Relaxed structures: I4/mmm In(110) on Pnma Pd3B(110)

4 cells of In(110) on 1 of Pd3B(110), with [001] along [001]; the film is strained by +2.8% and +0.2% in the plane and −2.5% along its normal. The learned potential PET-MAD placed the film on the substrate, for up to three pairs of terminations. DFT then relaxed up to 6 Å on each side of the interface, with the rest of the substrate held and the rest of the film rigid, and the same atoms of each slab alone.

The interface (B12In20Pd36), relaxed in r2SCAN+rVV10:
68
Lattice="4.8517 0 0 0 9.3727 0 0 0 35.84" pbc="T T F"
Pd 1.761 6.579 6.579
Pd 1.84 0.214 6.695
Pd 4.367 1.649 6.741
B 2.479 2.216 6.701
Pd 4.21 8.161 6.695
Pd 3.203 4.201 7.224
B 4.785 6.343 7.378
B 0.38 0.425 8.3
Pd 1.526 2.327 8.418
Pd 0.728 4.923 8.697
Pd 3.295 6.471 8.858
Pd 0.914 7.854 8.913
Pd 3.265 0.037 9.085
B 2.74 4.458 9.297
Pd 3.963 2.707 9.55
Pd 0.862 0.673 10.483
B 2.134 8.292 10.653
Pd 1.644 3.404 10.964
Pd 3.993 4.926 11.106
Pd 1.579 6.254 11.115
Pd 4.097 7.802 11.28
B 4.537 2.894 11.607
Pd 3.272 1.124 11.738
Pd 1.579 8.466 12.704
B 0.315 6.696 12.835
Pd 0.762 1.774 13.163
Pd 3.272 3.332 13.327
Pd 0.847 4.66 13.337
Pd 3.197 6.192 13.466
B 2.729 1.288 13.805
Pd 4.011 8.897 13.942
Pd 0.877 6.857 14.904
B 2.132 5.073 15.051
Pd 1.641 0.18 15.379
Pd 3.981 1.738 15.522
Pd 1.58 3.07 15.613
Pd 4.103 4.617 15.749
B 4.514 9.119 16.026
Pd 3.307 7.268 16.057
Pd 1.567 5.313 17.18
B 0.321 3.493 17.337
Pd 0.686 7.948 17.625
Pd 3.103 0.063 17.74
Pd 0.684 1.45 17.784
Pd 3.216 3.042 17.98
B 2.659 7.372 17.96
Pd 3.931 5.859 18.557
Pd 0.891 3.74 19.456
In 2.089 1.291 20.031
In 1.461 6.383 19.959
In 4.418 8.782 19.977
In 3.382 4.021 20.576
In 3.565 6.516 22.356
In 1.238 8.601 22.432
In 1.005 4.008 22.47
In 3.677 1.531 22.59
In 1.274 1.589 24.713
In 3.699 3.932 24.713
In 1.274 6.275 24.713
In 3.699 8.618 24.713
In 3.699 1.583 26.988
In 1.274 3.926 26.988
In 3.699 6.269 26.988
In 1.274 8.613 26.988
In 1.273 1.587 29.287
In 3.699 3.93 29.287
In 1.273 6.273 29.287
In 3.699 8.616 29.287

The strained slab of I4/mmm In(110) alone (In20), relaxed in r2SCAN+rVV10:
20
Lattice="4.8517 0 0 0 9.3727 0 0 0 22.4" pbc="T T F"
In 1.28 1.586 6.65
In 3.705 3.929 6.65
In 1.28 6.272 6.65
In 3.705 8.615 6.65
In 3.706 1.584 8.982
In 1.28 3.927 8.982
In 3.706 6.27 8.982
In 1.28 8.613 8.982
In 1.282 1.583 11.2
In 3.708 3.926 11.2
In 1.282 6.269 11.2
In 3.708 8.612 11.2
In 3.707 1.577 13.475
In 1.282 3.92 13.475
In 3.707 6.263 13.475
In 1.282 8.606 13.475
In 1.281 1.581 15.774
In 3.707 3.924 15.774
In 1.281 6.267 15.774
In 3.707 8.61 15.774

The interface (B12In20Pd36), relaxed in r2SCAN+rVV10:
68
Lattice="4.8517 0 0 0 9.3727 0 0 0 36" pbc="T T F"
Pd 0.986 3.731 6.534
B 2.146 2.156 6.879
Pd 1.616 6.48 6.991
Pd 1.613 0.136 7.105
Pd 4.049 8.049 7.13
Pd 4.102 1.644 7.238
B 4.583 6.129 7.639
Pd 3.38 4.351 7.657
B 0.339 0.459 8.799
Pd 1.556 2.288 8.823
Pd 0.801 4.946 9.185
Pd 3.29 6.507 9.335
Pd 0.877 7.854 9.33
Pd 3.226 0.032 9.49
B 2.784 4.48 9.766
Pd 3.988 2.717 9.974
Pd 0.854 0.675 10.93
B 2.113 8.278 11.061
Pd 1.659 3.393 11.404
Pd 4.005 4.93 11.542
Pd 1.579 6.258 11.552
Pd 4.09 7.816 11.716
B 4.537 2.894 12.043
Pd 3.272 1.124 12.175
Pd 1.579 8.466 13.141
B 0.315 6.696 13.272
Pd 0.762 1.774 13.6
Pd 3.283 3.323 13.764
Pd 0.847 4.661 13.779
Pd 3.192 6.207 13.911
B 2.732 1.302 14.27
Pd 4.009 8.9 14.387
Pd 0.861 6.858 15.357
B 2.09 5.096 15.517
Pd 1.679 0.166 15.847
Pd 4.048 1.702 16.012
Pd 1.625 3.045 15.985
Pd 4.08 4.641 16.14
B 4.542 9.042 16.456
Pd 3.288 7.242 16.553
B 0.179 3.323 17.468
Pd 1.503 5.207 17.674
Pd 0.753 7.904 18.058
Pd 3.193 0.047 18.232
Pd 0.772 1.484 18.33
Pd 3.16 3.083 18.383
B 2.723 7.393 18.48
Pd 3.961 5.849 19.061
In 0.292 3.535 20.139
In 1.613 6.228 20.403
In 4.792 8.889 20.409
In 2.497 1.497 20.497
In 4.067 6.3 22.401
In 1.84 4.025 22.745
In 1.86 8.623 22.746
In 4.34 1.721 22.813
In 1.913 1.661 24.943
In 4.339 4.005 24.943
In 1.913 6.348 24.943
In 4.339 8.691 24.943
In 4.339 1.655 27.219
In 1.913 3.999 27.219
In 4.339 6.342 27.219
In 1.913 8.685 27.219
In 1.913 1.659 29.518
In 4.338 4.003 29.518
In 1.913 6.346 29.518
In 4.338 8.689 29.518

The interface (B12In20Pd36), relaxed in r2SCAN+rVV10:
68
Lattice="4.8517 0 0 0 9.3727 0 0 0 38.4" pbc="T T F"
Pd 4.115 5.835 7.438
Pd 0.986 3.805 8.219
B 2.233 2.295 8.636
Pd 1.74 6.585 8.652
Pd 1.718 0.211 8.775
Pd 4.172 1.657 8.91
Pd 4.145 8.193 8.853
B 4.68 6.204 9.349
Pd 3.34 4.216 9.464
B 0.347 0.403 10.41
Pd 1.521 2.269 10.542
Pd 0.799 4.964 10.869
Pd 3.319 6.506 11
Pd 0.916 7.838 11.034
Pd 3.241 0.042 11.211
B 2.777 4.495 11.512
Pd 3.975 2.695 11.708
Pd 0.853 0.653 12.627
B 2.121 8.286 12.773
Pd 1.664 3.372 13.088
Pd 4.005 4.93 13.251
Pd 1.579 6.258 13.262
Pd 4.09 7.816 13.425
B 4.537 2.894 13.753
Pd 3.272 1.124 13.884
Pd 1.579 8.466 14.85
B 0.315 6.696 14.982
Pd 0.762 1.767 15.318
Pd 3.285 3.313 15.486
Pd 0.849 4.647 15.483
Pd 3.194 6.186 15.606
B 2.717 1.292 15.979
Pd 3.998 8.908 16.074
Pd 0.843 6.85 17.053
B 2.119 5.104 17.208
Pd 1.635 0.161 17.571
Pd 1.652 3.079 17.735
Pd 4.036 1.655 17.755
Pd 4.126 4.628 17.891
Pd 3.237 7.259 18.169
B 4.497 9.016 18.156
B 0.122 3.13 19.078
Pd 1.631 5.344 19.437
Pd 0.5 7.854 19.797
B 2.453 7.326 20.036
Pd 3.069 9.347 19.965
Pd 0.747 1.454 20.124
Pd 3.188 3.003 20.12
In 4.044 5.626 20.765
In 1.21 3.674 21.822
In 3.764 1.39 22.208
In 1.457 8.64 22.167
In 1.512 6.09 23.968
In 3.873 4.005 24.076
In 3.922 8.324 24.215
In 1.44 1.567 24.37
In 3.872 1.539 26.474
In 1.446 3.882 26.474
In 3.872 6.225 26.474
In 1.446 8.569 26.474
In 1.446 1.533 28.75
In 3.872 3.876 28.75
In 1.446 6.22 28.75
In 3.872 8.563 28.75
In 3.871 1.537 31.048
In 1.445 3.88 31.048
In 3.871 6.223 31.048
In 1.445 8.566 31.048
